Relaxed crystal structures

MgS2O7 (Cmcm), relaxed in r2SCAN:
{"group": "Cmcm", "cell": {"a": 5.364, "b": 8.613, "c": 11.634}, "sites": [["Mg", "4a", 0, 0, 0], ["S", "8f", 0, 0.3587, 0.1251], ["O", "8f", 0, 0.226, 0.05], ["O", "4c", 0, 0.2738, 0.25], ["O", "16h", 0.2252, 0.4508, 0.1205]]}
